Relaxed point defects in ZnTiO3 (R3c)

Each is one defect in a periodic cell, named by the atoms that it adds and removes. Nearby atoms may have rearranged, and its site needn't be the most stable one. Unless it was free, the lattice is the bulk crystal's, which may come from another functional.

Zn in place of one O atom (O47Ti16Zn17, charge +3, atomic moments summing to 0.6 μB), loosely relaxed in r2SCAN:
80
Lattice="-5.083 -8.8041 0 -10.1661 0 0 -5.083 -2.9347 -9.167" pbc="T T T"
Ti -15.225 -11.693 -9.131
Ti -12.758 -7.337 -9.14
Ti -7.636 -7.344 -9.13
O -15.901 -10.188 -8.267
O -8.671 -8.685 -8.259
O -13.727 -8.646 -8.255
O -11.188 -4.217 -8.269
O -6.035 -4.194 -8.337
O -13.71 -3.092 -8.302
O -11.071 -7.597 -8.246
O -16.18 -7.517 -8.244
O -13.368 -5.823 -8.247
O -8.3 -5.805 -8.236
O -8.519 -3.077 -8.224
Zn -17.78 -10.281 -7.656
Zn -15.28 -5.842 -7.615
Zn -10.231 -5.838 -7.635
Zn -12.784 -10.205 -7.503
Zn -5.272 -2.64 -7.255
Ti -15.281 -8.772 -6.863
Ti -12.72 -4.399 -6.852
Ti -7.694 -4.444 -6.862
Ti -10.152 -8.644 -6.807
O -9.301 -10.184 -6.036
O -16.913 -9.002 -5.966
O -11.81 -9.004 -6.012
O -14.621 -7.27 -5.961
O -11.719 -5.717 -5.984
O -6.643 -5.689 -5.985
O -14.401 -4.508 -5.991
O -12.097 -2.868 -5.997
O -6.889 -2.876 -6
O -14.279 -10.088 -5.944
O -9.473 -7.221 -5.929
O -9.281 -4.566 -5.949
Zn -10.199 -2.904 -5.364
Zn -12.721 -7.331 -5.323
Zn -7.581 -7.316 -5.283
Zn -5.075 -2.973 -4.88
Ti -7.641 -10.268 -4.576
Ti -10.167 -5.861 -4.551
Ti -5.081 -5.844 -4.58
Ti -7.625 -1.485 -4.551
O -8.296 -8.766 -3.709
O -13.346 -8.738 -3.702
O -11.159 -7.183 -3.682
O -6.105 -7.173 -3.72
O -13.623 -6.057 -3.701
O -10.855 -4.352 -3.667
O -8.602 -2.819 -3.734
O -11.079 -1.69 -3.709
O -8.543 -6.052 -3.638
O -5.732 -4.387 -3.59
O -3.513 -2.77 -3.613
O -6.011 -1.652 -3.595
Zn -15.265 -8.799 -3.49
Zn -10.157 -8.79 -2.982
Zn -12.755 -4.421 -2.975
Zn -7.624 -4.39 -2.986
Ti -10.212 -3.055 -2.35
Ti -12.672 -7.327 -2.308
Ti -7.637 -7.3 -2.287
Ti -5.071 -2.908 -2.158
O -6.619 -8.697 -1.45
O -9.353 -1.505 -1.519
O -11.726 -8.623 -1.384
O -14.376 -7.491 -1.401
O -9.257 -7.542 -1.391
O -12.077 -5.809 -1.382
O -9.17 -4.285 -1.397
O -11.766 -3.115 -1.35
O -6.955 -5.874 -1.332
O -4.067 -4.239 -1.347
O -6.705 -3.17 -1.331
O -4.426 -1.404 -1.316
Zn -10.186 -5.884 -0.716
Zn -5.068 -5.829 -0.73
Zn -7.507 -1.482 -0.687
Zn -2.539 -1.462 -0.678
Ti -10.067 -0.184 -0.527

Zn in place of one Ti atom (O48Ti15Zn17, charge -1, atomic moments summing to 0.9 μB), loosely relaxed in r2SCAN:
80
Lattice="-5.083 -8.8041 0 -10.1661 0 0 -5.083 -2.9347 -9.167" pbc="T T T"
Ti -7.637 -7.34 -9.16
Ti -10.162 -2.945 -9.156
Zn -5.081 -2.941 -9.146
O -15.892 -10.22 -8.277
O -10.846 -10.095 -8.274
O -13.696 -8.654 -8.277
O -8.592 -8.655 -8.254
O -16.157 -7.534 -8.27
O -11.067 -7.519 -8.273
O -13.364 -5.844 -8.262
O -8.305 -5.842 -8.271
O -11.117 -4.274 -8.279
O -6.17 -4.345 -8.263
O -13.486 -3.168 -8.254
O -8.537 -3.111 -8.258
Zn -17.795 -10.278 -7.631
Zn -12.707 -10.269 -7.629
Zn -15.253 -5.862 -7.624
Zn -10.17 -5.87 -7.531
Ti -15.251 -8.804 -6.864
Ti -7.575 -4.396 -6.873
Ti -12.74 -4.341 -6.884
Ti -10.18 -8.839 -6.849
O -14.261 -10.127 -5.983
O -9.189 -10.149 -5.98
O -16.891 -9.004 -5.988
O -14.598 -7.286 -5.99
O -9.515 -7.288 -5.991
O -11.708 -5.726 -6.013
O -14.358 -4.589 -5.984
O -9.269 -4.61 -6.006
O -6.96 -2.882 -5.978
O -11.81 -8.983 -5.944
O -6.647 -5.733 -5.942
O -12.039 -2.887 -5.94
Zn -12.707 -7.304 -5.308
Zn -7.644 -7.347 -5.306
Zn -10.144 -2.953 -5.31
Zn -5.084 -2.942 -5.262
Ti -12.717 -10.253 -4.568
Ti -10.172 -5.865 -4.596
Ti -5.098 -5.879 -4.57
Ti -12.693 -1.469 -4.565
O -13.371 -8.762 -3.678
O -8.296 -8.748 -3.717
O -11.151 -7.188 -3.706
O -6.056 -7.198 -3.688
O -13.592 -6.055 -3.718
O -8.533 -6.061 -3.706
O -10.816 -4.351 -3.707
O -5.732 -4.356 -3.678
O -8.61 -2.805 -3.709
O -3.527 -2.79 -3.68
O -5.991 -1.663 -3.678
O -11.074 -1.645 -3.675
Zn -10.175 -8.797 -3.012
Zn -12.702 -4.401 -3.012
Zn -7.628 -4.408 -3.018
Zn -15.253 -8.799 -2.895
Ti -12.708 -7.332 -2.288
Ti -7.63 -7.339 -2.287
Ti -10.163 -2.929 -2.287
Ti -5.081 -2.929 -2.259
O -11.698 -8.656 -1.413
O -6.687 -8.656 -1.442
O -14.325 -7.478 -1.433
O -9.269 -7.525 -1.406
O -12.05 -5.813 -1.405
O -6.981 -5.798 -1.415
O -9.184 -4.263 -1.398
O -4.119 -4.28 -1.386
O -11.814 -3.144 -1.413
O -6.727 -3.098 -1.387
O -9.49 -1.452 -1.431
O -4.397 -1.428 -1.389
Zn -10.172 -5.876 -0.723
Zn -5.104 -5.902 -0.69
Zn -2.491 -1.457 -0.69
Zn -7.648 -1.423 -0.686
Ti -7.64 -4.392 -0.006

Ti in place of one O atom (O47Ti17Zn16, charge +2), loosely relaxed in r2SCAN:
80
Lattice="-5.083 -8.8041 0 -10.1661 0 0 -5.083 -2.9347 -9.167" pbc="T T T"
Ti -15.202 -11.707 -9.13
Ti -7.639 -7.354 -9.135
Ti -12.79 -7.315 -9.132
O -15.878 -10.213 -8.257
O -8.672 -8.669 -8.259
O -16.175 -7.581 -8.271
O -8.286 -5.806 -8.251
O -6.054 -4.251 -8.277
O -11.168 -4.237 -8.265
O -13.63 -3.087 -8.269
O -8.486 -3.072 -8.25
O -13.667 -8.705 -8.229
O -11.097 -7.548 -8.237
O -13.399 -5.829 -8.218
Zn -12.33 -10.214 -8.098
Zn -17.744 -10.203 -7.622
Zn -15.309 -5.949 -7.604
Zn -10.188 -5.853 -7.619
Ti -5.127 -2.897 -7.214
Ti -15.181 -8.858 -6.861
Ti -12.673 -4.382 -6.876
Ti -7.696 -4.4 -6.87
Ti -10.251 -8.664 -6.808
O -9.367 -10.23 -6.114
O -16.907 -9.037 -5.988
O -14.628 -7.28 -5.985
O -11.715 -5.7 -5.972
O -6.642 -5.709 -5.991
O -9.28 -4.566 -5.96
O -14.417 -4.448 -6.034
O -12.089 -2.87 -5.959
O -6.832 -2.915 -6.006
O -14.298 -10.119 -5.872
O -11.812 -8.942 -5.888
O -9.492 -7.223 -5.947
Zn -7.593 -7.344 -5.365
Zn -12.747 -7.28 -5.309
Zn -10.198 -2.939 -5.291
Zn -5.101 -2.907 -4.78
Ti -17.762 -10.256 -4.563
Ti -12.736 -10.248 -4.596
Ti -10.172 -5.854 -4.559
Ti -5.12 -5.844 -4.596
O -8.333 -8.757 -3.757
O -13.631 -6.029 -3.75
O -13.362 -8.739 -3.67
O -11.166 -7.16 -3.664
O -6.117 -7.173 -3.733
O -8.545 -6.037 -3.655
O -10.829 -4.331 -3.68
O -8.603 -2.797 -3.706
O -11.087 -1.655 -3.661
O -5.746 -4.388 -3.582
O -3.509 -2.755 -3.599
O -6.045 -1.64 -3.565
Zn -15.263 -8.771 -3.321
Zn -10.181 -8.786 -2.99
Zn -12.724 -4.409 -2.997
Zn -7.644 -4.377 -2.986
Ti -12.676 -7.32 -2.312
Ti -7.667 -7.285 -2.335
Ti -10.175 -2.987 -2.292
Ti -5.094 -2.923 -2.124
O -6.706 -8.693 -1.492
O -14.386 -7.437 -1.458
O -11.737 -8.607 -1.365
O -9.283 -7.54 -1.403
O -12.089 -5.79 -1.403
O -9.173 -4.302 -1.37
O -11.783 -3.13 -1.365
O -9.412 -1.519 -1.42
O -6.982 -5.874 -1.339
O -4.101 -4.247 -1.332
O -6.733 -3.151 -1.306
O -4.44 -1.407 -1.317
Zn -10.208 -5.888 -0.726
Zn -5.1 -5.838 -0.655
Zn -2.544 -1.494 -0.711
Zn -7.561 -1.444 -0.706
Ti -15.235 -8.834 -0.482

Ti in place of one O atom (O47Ti17Zn16, charge +4), loosely relaxed in r2SCAN:
80
Lattice="-5.083 -8.8041 0 -10.1661 0 0 -5.083 -2.9347 -9.167" pbc="T T T"
Ti -15.197 -11.682 -9.131
Ti -17.799 -7.384 -9.13
Ti -12.799 -7.32 -9.115
O -16.168 -7.596 -8.271
O -11.201 -4.235 -8.258
O -5.988 -4.189 -8.313
O -13.765 -3.02 -8.302
O -15.884 -10.218 -8.242
O -13.655 -8.723 -8.226
O -8.662 -8.671 -8.225
O -11.097 -7.564 -8.214
O -13.404 -5.813 -8.2
O -8.256 -5.789 -8.244
O -8.484 -3.078 -8.241
Zn -12.321 -10.25 -8.119
Zn -10.174 -5.867 -7.665
Zn -17.752 -10.227 -7.618
Zn -15.312 -5.965 -7.625
Ti -5.109 -3.009 -7.128
Ti -15.177 -8.859 -6.87
Ti -12.597 -4.426 -6.875
Ti -7.74 -4.421 -6.886
Ti -10.238 -8.665 -6.797
O -9.407 -10.294 -6.109
O -16.897 -9.04 -5.966
O -14.64 -7.277 -5.971
O -6.625 -5.677 -6.025
O -9.288 -4.565 -5.959
O -14.417 -4.384 -6.041
O -12.103 -2.871 -5.988
O -6.751 -2.907 -6.047
O -11.799 -8.962 -5.901
O -9.486 -7.226 -5.936
O -11.716 -5.715 -5.948
O -14.301 -10.104 -5.847
Zn -7.574 -7.334 -5.402
Zn -12.755 -7.306 -5.314
Zn -10.209 -2.929 -5.301
Zn -5.117 -2.829 -4.683
Ti -7.606 -10.259 -4.551
Ti -12.74 -10.237 -4.576
Ti -5.121 -5.826 -4.576
Ti -10.164 -5.868 -4.544
O -13.634 -6.023 -3.753
O -8.328 -8.761 -3.744
O -13.358 -8.715 -3.681
O -6.131 -7.158 -3.742
O -10.83 -4.334 -3.674
O -8.594 -2.802 -3.719
O -11.087 -1.668 -3.667
Zn -15.27 -8.774 -3.623
O -11.158 -7.163 -3.648
O -8.541 -6.025 -3.638
O -5.74 -4.372 -3.57
O -3.501 -2.747 -3.56
O -6.08 -1.616 -3.505
Zn -10.167 -8.792 -2.971
Zn -12.737 -4.415 -2.994
Zn -7.635 -4.357 -2.969
Ti -7.68 -7.259 -2.353
Ti -12.657 -7.317 -2.318
Ti -10.195 -3.019 -2.316
Ti -5.09 -2.937 -2.077
O -6.703 -8.701 -1.472
O -14.404 -7.424 -1.466
O -9.4 -1.48 -1.461
O -9.278 -7.545 -1.392
O -12.091 -5.791 -1.397
O -9.179 -4.278 -1.356
O -11.767 -3.127 -1.353
O -11.756 -8.594 -1.343
O -6.99 -5.886 -1.324
O -4.099 -4.255 -1.292
O -6.735 -3.172 -1.278
O -4.457 -1.408 -1.283
Zn -10.2 -5.883 -0.722
Zn -7.551 -1.457 -0.728
Zn -2.562 -1.507 -0.732
Ti -15.229 -8.833 -0.63
Zn -5.112 -5.843 -0.623

Ti in place of one O atom (O47Ti17Zn16, charge +6), loosely relaxed in r2SCAN:
80
Lattice="-5.083 -8.8041 0 -10.1661 0 0 -5.083 -2.9347 -9.167" pbc="T T T"
Ti -17.803 -7.395 -9.161
Ti -15.204 -11.65 -9.147
Ti -12.774 -7.355 -9.128
O -5.953 -4.14 -8.365
O -8.724 -8.702 -8.264
O -8.257 -5.791 -8.26
O -11.183 -4.245 -8.266
O -13.831 -2.954 -8.343
O -15.892 -10.206 -8.228
O -13.74 -8.639 -8.226
O -16.203 -7.573 -8.245
O -11.073 -7.605 -8.219
O -13.367 -5.789 -8.236
O -8.503 -3.081 -8.215
Zn -15.263 -5.981 -7.656
Zn -10.167 -5.878 -7.746
Zn -17.767 -10.239 -7.629
Zn -12.916 -10.222 -7.399
Ti -5.017 -3.176 -7.061
Ti -15.315 -8.773 -6.851
Ti -12.504 -4.479 -6.885
Ti -7.756 -4.48 -6.897
Ti -10.167 -8.599 -6.809
O -9.468 -10.325 -6.193
O -6.739 -2.869 -6.151
O -16.959 -9.007 -5.962
O -11.837 -9.032 -6.038
O -14.652 -7.265 -5.95
O -6.601 -5.654 -6.036
O -14.366 -4.444 -6.049
O -12.109 -2.873 -6.014
O -14.316 -10.084 -5.894
O -9.465 -7.254 -5.884
O -11.691 -5.766 -5.944
O -9.29 -4.598 -5.949
Zn -12.752 -7.348 -5.333
Zn -7.566 -7.282 -5.281
Zn -10.202 -2.93 -5.34
Zn -5.18 -2.707 -4.69
Ti -5.107 -5.813 -4.556
Ti -12.764 -10.216 -4.505
Ti -10.153 -5.873 -4.513
Ti -12.668 -1.463 -4.532
O -8.592 -2.827 -3.776
O -8.29 -8.769 -3.709
O -13.375 -8.688 -3.698
O -6.123 -7.125 -3.707
O -13.636 -6.02 -3.728
O -10.852 -4.337 -3.675
O -11.066 -1.668 -3.677
Zn -15.289 -8.75 -3.608
O -11.165 -7.174 -3.649
O -8.532 -6.044 -3.616
O -5.73 -4.318 -3.618
O -3.531 -2.73 -3.596
O -6.104 -1.549 -3.476
Zn -10.129 -8.749 -2.961
Zn -12.759 -4.397 -3.032
Zn -7.617 -4.372 -2.991
Ti -12.644 -7.309 -2.308
Ti -7.641 -7.288 -2.278
Ti -10.205 -3.074 -2.341
Ti -5.066 -2.905 -2.103
O -9.296 -1.514 -1.562
O -14.398 -7.462 -1.459
O -6.645 -8.704 -1.437
O -9.272 -7.538 -1.373
O -12.082 -5.79 -1.373
O -9.158 -4.284 -1.38
O -11.76 -8.593 -1.323
O -6.956 -5.894 -1.286
O -4.05 -4.226 -1.336
O -6.693 -3.214 -1.304
O -11.744 -3.115 -1.335
O -4.446 -1.393 -1.283
Zn -5.063 -5.802 -0.812
Zn -7.469 -1.509 -0.755
Ti -15.126 -8.976 -0.687
Zn -10.185 -5.874 -0.717
Zn -2.553 -1.481 -0.738

Ti in place of one O atom (O47Ti17Zn16, charge +3, atomic moments summing to 0.9 μB), loosely relaxed in r2SCAN:
80
Lattice="-5.083 -8.8041 0 -10.1661 0 0 -5.083 -2.9347 -9.167" pbc="T T T"
Ti -15.201 -11.694 -9.13
Ti -7.636 -7.369 -9.128
Ti -12.794 -7.314 -9.122
O -16.17 -7.586 -8.269
O -11.187 -4.233 -8.259
O -6.037 -4.232 -8.296
O -13.673 -3.063 -8.286
O -15.88 -10.214 -8.25
O -13.658 -8.715 -8.229
O -8.664 -8.67 -8.236
O -11.097 -7.553 -8.222
O -13.403 -5.826 -8.206
O -8.271 -5.799 -8.244
O -8.488 -3.074 -8.243
Zn -12.324 -10.23 -8.125
Zn -17.744 -10.218 -7.616
Zn -15.314 -5.948 -7.613
Zn -10.181 -5.852 -7.645
Ti -5.128 -2.909 -7.218
Ti -15.174 -8.857 -6.871
Ti -12.644 -4.403 -6.871
Ti -7.715 -4.405 -6.87
Ti -10.246 -8.662 -6.8
O -9.38 -10.257 -6.106
O -14.43 -4.403 -6.051
O -16.897 -9.041 -5.971
O -14.634 -7.281 -5.972
O -11.722 -5.701 -5.957
O -6.637 -5.695 -6.006
O -9.285 -4.563 -5.958
O -12.099 -2.87 -5.971
O -6.795 -2.914 -6.022
O -14.302 -10.108 -5.852
O -11.803 -8.949 -5.893
O -9.49 -7.22 -5.939
Zn -7.583 -7.341 -5.39
Zn -12.75 -7.293 -5.307
Zn -10.206 -2.933 -5.295
Zn -5.1 -2.887 -4.743
Ti -12.727 -10.256 -4.59
Ti -7.61 -10.258 -4.556
Ti -5.12 -5.827 -4.592
Ti -10.167 -5.86 -4.548
O -13.635 -6.026 -3.751
O -8.333 -8.759 -3.749
O -13.351 -8.731 -3.676
O -11.163 -7.158 -3.655
O -6.126 -7.165 -3.74
O -10.828 -4.33 -3.675
O -8.598 -2.797 -3.707
O -11.09 -1.663 -3.661
O -8.545 -6.031 -3.641
O -5.745 -4.385 -3.573
O -3.504 -2.756 -3.576
Zn -15.262 -8.774 -3.547
O -6.054 -1.634 -3.542
Zn -10.178 -8.788 -2.982
Zn -12.728 -4.416 -2.992
Zn -7.642 -4.367 -2.971
Ti -12.672 -7.322 -2.315
Ti -7.669 -7.274 -2.343
Ti -10.187 -3.003 -2.303
Ti -5.09 -2.931 -2.103
O -6.703 -8.699 -1.474
O -14.397 -7.436 -1.452
O -11.744 -8.601 -1.36
O -9.277 -7.544 -1.397
O -12.092 -5.794 -1.4
O -9.178 -4.289 -1.363
O -11.775 -3.131 -1.359
O -9.405 -1.503 -1.426
O -6.985 -5.885 -1.327
O -4.102 -4.251 -1.307
O -6.736 -3.162 -1.294
O -4.448 -1.41 -1.297
Zn -10.205 -5.887 -0.729
Zn -2.555 -1.504 -0.713
Zn -7.551 -1.449 -0.71
Ti -15.237 -8.84 -0.554
Zn -5.106 -5.842 -0.63

Ti in place of one O atom (O47Ti17Zn16, charge +1, atomic moments summing to 0.9 μB), loosely relaxed in r2SCAN:
80
Lattice="-5.083 -8.8041 0 -10.1661 0 0 -5.083 -2.9347 -9.167" pbc="T T T"
Ti -15.206 -11.711 -9.137
Ti -7.641 -7.356 -9.139
Ti -12.787 -7.318 -9.137
O -15.876 -10.212 -8.252
O -16.167 -7.586 -8.273
O -6.059 -4.281 -8.275
O -11.166 -4.233 -8.271
O -13.616 -3.084 -8.287
O -8.484 -3.081 -8.257
O -13.662 -8.718 -8.233
O -8.653 -8.669 -8.247
O -11.093 -7.552 -8.235
O -13.402 -5.833 -8.218
O -8.296 -5.817 -8.249
Zn -12.32 -10.229 -8.138
Zn -17.739 -10.209 -7.618
Zn -15.308 -5.954 -7.608
Zn -10.2 -5.841 -7.598
Ti -5.13 -2.874 -7.228
Ti -15.174 -8.859 -6.866
Ti -12.704 -4.362 -6.896
Ti -7.677 -4.404 -6.88
Ti -10.244 -8.675 -6.816
O -9.351 -10.231 -6.086
O -16.902 -9.032 -5.982
O -14.622 -7.283 -5.982
O -11.706 -5.701 -5.979
O -6.645 -5.712 -5.982
O -9.271 -4.561 -5.956
O -14.452 -4.46 -6.024
O -12.09 -2.858 -5.959
O -6.839 -2.895 -5.996
O -14.303 -10.121 -5.868
O -11.807 -8.945 -5.882
O -9.486 -7.233 -5.946
Zn -7.594 -7.343 -5.361
Zn -12.735 -7.274 -5.314
Zn -10.201 -2.942 -5.293
Zn -5.099 -2.912 -4.775
Ti -17.766 -10.255 -4.569
Ti -12.729 -10.253 -4.615
Ti -10.183 -5.842 -4.585
Ti -5.111 -5.839 -4.602
O -8.338 -8.76 -3.753
O -13.625 -6.025 -3.751
O -13.361 -8.738 -3.672
O -11.165 -7.154 -3.66
O -6.118 -7.177 -3.737
O -8.548 -6.036 -3.66
O -10.831 -4.326 -3.68
O -8.606 -2.794 -3.698
O -11.091 -1.649 -3.658
O -5.748 -4.39 -3.575
O -3.505 -2.76 -3.592
O -6.044 -1.643 -3.558
Zn -15.26 -8.769 -3.302
Zn -10.188 -8.781 -2.997
Zn -12.716 -4.41 -2.985
Zn -7.649 -4.38 -2.991
Ti -12.678 -7.327 -2.325
Ti -7.667 -7.284 -2.35
Ti -10.169 -2.973 -2.295
Ti -5.093 -2.925 -2.122
O -6.711 -8.681 -1.482
O -14.386 -7.437 -1.466
O -11.734 -8.617 -1.373
O -9.285 -7.54 -1.408
O -12.088 -5.789 -1.402
O -9.175 -4.299 -1.369
O -11.788 -3.129 -1.368
O -9.428 -1.505 -1.409
O -6.985 -5.868 -1.343
O -4.11 -4.256 -1.324
O -6.734 -3.148 -1.301
O -4.432 -1.413 -1.318
Zn -10.209 -5.889 -0.735
Zn -2.539 -1.495 -0.708
Zn -7.57 -1.441 -0.706
Zn -5.104 -5.853 -0.633
Ti -15.248 -8.81 -0.437

Ti in place of one O atom (O47Ti17Zn16, charge +5, atomic moments summing to 0.7 μB), loosely relaxed in r2SCAN:
80
Lattice="-5.083 -8.8041 0 -10.1661 0 0 -5.083 -2.9347 -9.167" pbc="T T T"
Ti -17.802 -7.388 -9.153
Ti -15.208 -11.675 -9.142
Ti -12.784 -7.348 -9.138
O -8.685 -8.698 -8.255
O -11.175 -4.244 -8.264
O -5.983 -4.203 -8.34
O -13.712 -3.086 -8.307
O -15.888 -10.212 -8.24
O -13.732 -8.657 -8.236
O -16.193 -7.575 -8.248
O -11.069 -7.629 -8.25
O -13.365 -5.831 -8.218
O -8.279 -5.808 -8.249
O -8.5 -3.092 -8.228
Zn -15.267 -5.965 -7.65
Zn -10.198 -5.885 -7.695
Zn -17.765 -10.257 -7.644
Zn -12.853 -10.226 -7.444
Ti -5.076 -3.088 -7.113
Ti -15.296 -8.788 -6.853
Ti -7.748 -4.491 -6.904
Ti -12.573 -4.425 -6.895
Ti -10.174 -8.621 -6.82
O -9.434 -10.303 -6.176
O -14.389 -4.42 -6.054
O -6.76 -2.868 -6.135
O -16.939 -9.011 -5.963
O -11.831 -9.01 -6.022
O -14.644 -7.269 -5.959
O -11.694 -5.735 -5.97
O -6.618 -5.671 -6.016
O -12.094 -2.866 -5.995
O -14.288 -10.098 -5.914
O -9.48 -7.244 -5.917
O -9.278 -4.582 -5.943
Zn -12.742 -7.321 -5.343
Zn -7.582 -7.3 -5.296
Zn -10.191 -2.925 -5.325
Zn -5.131 -2.792 -4.712
Ti -5.105 -5.82 -4.57
Ti -12.747 -10.221 -4.516
Ti -10.17 -5.851 -4.533
Ti -12.669 -1.467 -4.544
O -8.301 -8.768 -3.732
O -13.372 -8.703 -3.688
O -11.172 -7.173 -3.672
O -6.117 -7.136 -3.715
O -13.627 -6.02 -3.74
O -10.837 -4.331 -3.671
O -8.586 -2.808 -3.746
O -11.065 -1.668 -3.678
O -8.541 -6.048 -3.64
O -5.736 -4.341 -3.603
O -3.51 -2.739 -3.588
Zn -15.285 -8.759 -3.544
O -6.069 -1.578 -3.52
Zn -10.14 -8.757 -2.971
Zn -12.739 -4.402 -3.011
Zn -7.628 -4.377 -2.987
Ti -12.644 -7.305 -2.316
Ti -7.662 -7.275 -2.301
Ti -10.196 -3.031 -2.313
Ti -5.078 -2.906 -2.099
O -6.656 -8.686 -1.457
O -9.356 -1.504 -1.492
O -9.275 -7.541 -1.386
O -14.383 -7.424 -1.44
O -12.075 -5.79 -1.385
O -9.163 -4.284 -1.379
O -11.747 -8.596 -1.349
O -6.973 -5.869 -1.331
O -4.063 -4.23 -1.33
O -6.706 -3.176 -1.295
O -11.758 -3.119 -1.34
O -4.435 -1.394 -1.295
Zn -5.089 -5.795 -0.759
Zn -10.186 -5.88 -0.718
Zn -7.52 -1.477 -0.72
Zn -2.541 -1.475 -0.732
Ti -15.167 -8.885 -0.627

Ti in place of one Zn atom (O48Ti17Zn15, charge +2), loosely relaxed in r2SCAN:
80
Lattice="-5.083 -8.8041 0 -10.1661 0 0 -5.083 -2.9347 -9.167" pbc="T T T"
Ti -15.227 -11.72 -9.153
Ti -17.795 -7.358 -9.153
Ti -12.735 -7.323 -9.154
Ti -5.087 -2.933 -9.158
O -15.882 -10.222 -8.263
O -10.825 -10.218 -8.287
O -8.618 -8.676 -8.251
O -13.706 -8.643 -8.265
O -16.165 -7.55 -8.261
O -11.08 -7.533 -8.257
O -8.271 -5.826 -8.259
O -11.153 -4.25 -8.263
O -6.069 -4.267 -8.286
O -13.605 -3.124 -8.281
O -13.371 -5.809 -8.246
O -8.513 -3.124 -8.246
Zn -17.777 -10.274 -7.633
Zn -12.71 -10.254 -7.633
Zn -15.262 -5.881 -7.63
Zn -10.168 -5.868 -7.598
Ti -15.246 -8.803 -6.87
Ti -10.206 -8.765 -6.9
Ti -7.63 -4.452 -6.895
Ti -12.65 -4.38 -6.902
O -14.244 -10.141 -5.984
O -16.908 -9.006 -5.988
O -11.821 -9.007 -6.001
O -14.592 -7.267 -5.986
O -9.529 -7.308 -5.978
O -11.731 -5.701 -5.977
O -6.626 -5.737 -5.997
O -9.238 -4.602 -5.982
O -12.05 -2.869 -5.998
O -9.276 -10.236 -5.942
O -14.396 -4.454 -5.945
O -6.826 -2.918 -5.942
Zn -12.688 -7.333 -5.306
Zn -7.641 -7.323 -5.299
Zn -10.168 -2.957 -5.3
Ti -5.078 -2.933 -5.172
Ti -17.744 -10.225 -4.578
Ti -12.767 -10.25 -4.579
Ti -15.24 -5.933 -4.578
Ti -10.173 -5.868 -4.558
O -5.718 -4.307 -3.758
O -3.578 -2.802 -3.762
O -5.956 -1.7 -3.75
O -13.359 -8.764 -3.682
O -8.283 -8.758 -3.695
O -11.158 -7.199 -3.697
O -6.065 -7.191 -3.684
O -13.615 -6.058 -3.694
O -8.527 -6.064 -3.691
O -10.823 -4.35 -3.692
O -8.608 -2.797 -3.702
O -11.076 -1.656 -3.679
Zn -15.248 -8.803 -2.961
Zn -10.172 -8.811 -3.015
Zn -12.716 -4.397 -3.011
Zn -7.619 -4.404 -3.017
Ti -12.694 -7.336 -2.273
Ti -7.627 -7.326 -2.273
Ti -10.17 -2.942 -2.272
Ti -5.083 -2.931 -2.215
O -11.7 -8.665 -1.403
O -6.638 -8.646 -1.398
O -14.335 -7.538 -1.402
O -9.258 -7.534 -1.385
O -12.059 -5.824 -1.386
O -6.977 -5.8 -1.407
O -9.18 -4.252 -1.382
O -4.107 -4.271 -1.395
O -11.818 -3.145 -1.406
O -6.729 -3.113 -1.395
O -9.522 -1.427 -1.4
O -4.41 -1.422 -1.392
Zn -10.167 -5.87 -0.735
Zn -5.094 -5.891 -0.734
Zn -2.514 -1.466 -0.731
Zn -7.638 -1.446 -0.73

Ti in place of one Zn atom (O48Ti17Zn15, charge +1, atomic moments summing to 0.9 μB), loosely relaxed in r2SCAN:
80
Lattice="-5.083 -8.8041 0 -10.1661 0 0 -5.083 -2.9347 -9.167" pbc="T T T"
Ti -15.236 -11.732 -9.151
Ti -12.72 -7.326 -9.154
Ti -7.632 -7.348 -9.153
Ti -5.087 -2.934 -9.153
O -15.888 -10.221 -8.272
O -10.82 -10.22 -8.284
O -13.702 -8.651 -8.273
O -8.612 -8.673 -8.256
O -16.16 -7.541 -8.27
O -11.075 -7.534 -8.261
O -13.367 -5.815 -8.255
O -8.276 -5.825 -8.265
O -11.149 -4.254 -8.267
O -6.072 -4.268 -8.289
O -13.607 -3.126 -8.283
O -8.519 -3.122 -8.246
Zn -17.78 -10.281 -7.625
Zn -12.704 -10.257 -7.627
Zn -15.259 -5.874 -7.624
Zn -10.17 -5.87 -7.593
Ti -15.247 -8.802 -6.881
Ti -10.184 -8.787 -6.884
Ti -12.678 -4.389 -6.883
Ti -7.626 -4.43 -6.883
O -14.253 -10.134 -5.988
O -16.902 -9.001 -5.993
O -11.822 -9.01 -6.002
O -14.592 -7.274 -5.993
O -9.519 -7.302 -5.978
O -11.727 -5.719 -5.975
O -6.627 -5.739 -5.998
O -9.249 -4.6 -5.979
O -14.378 -4.492 -5.957
O -12.044 -2.864 -6.002
O -6.863 -2.916 -5.951
O -9.254 -10.208 -5.942
Zn -12.694 -7.34 -5.309
Zn -7.634 -7.325 -5.303
Zn -10.17 -2.949 -5.308
Ti -5.083 -2.937 -5.127
Ti -17.751 -10.234 -4.59
Ti -12.756 -10.25 -4.59
Ti -15.242 -5.913 -4.591
Ti -10.172 -5.868 -4.569
O -13.365 -8.753 -3.688
O -8.28 -8.757 -3.692
O -11.157 -7.197 -3.695
O -6.068 -7.197 -3.689
O -13.613 -6.059 -3.692
O -8.529 -6.065 -3.69
O -10.82 -4.351 -3.691
O -5.741 -4.33 -3.733
O -8.61 -2.794 -3.701
O -3.547 -2.803 -3.744
O -11.069 -1.655 -3.683
O -5.972 -1.672 -3.726
Zn -15.249 -8.8 -2.978
Zn -10.167 -8.796 -3.004
Zn -12.705 -4.407 -3.005
Zn -7.637 -4.404 -3.005
Ti -12.701 -7.335 -2.278
Ti -7.624 -7.331 -2.279
Ti -10.167 -2.937 -2.278
Ti -5.085 -2.931 -2.243
O -11.708 -8.662 -1.403
O -6.639 -8.651 -1.394
O -14.339 -7.536 -1.4
O -9.256 -7.531 -1.39
O -12.057 -5.824 -1.389
O -6.973 -5.806 -1.407
O -9.182 -4.253 -1.387
O -4.102 -4.269 -1.399
O -11.815 -3.139 -1.409
O -6.731 -3.117 -1.394
O -9.519 -1.423 -1.4
O -4.415 -1.416 -1.395
Zn -10.166 -5.871 -0.733
Zn -5.09 -5.885 -0.727
Zn -7.633 -1.451 -0.722
Zn -2.524 -1.469 -0.727
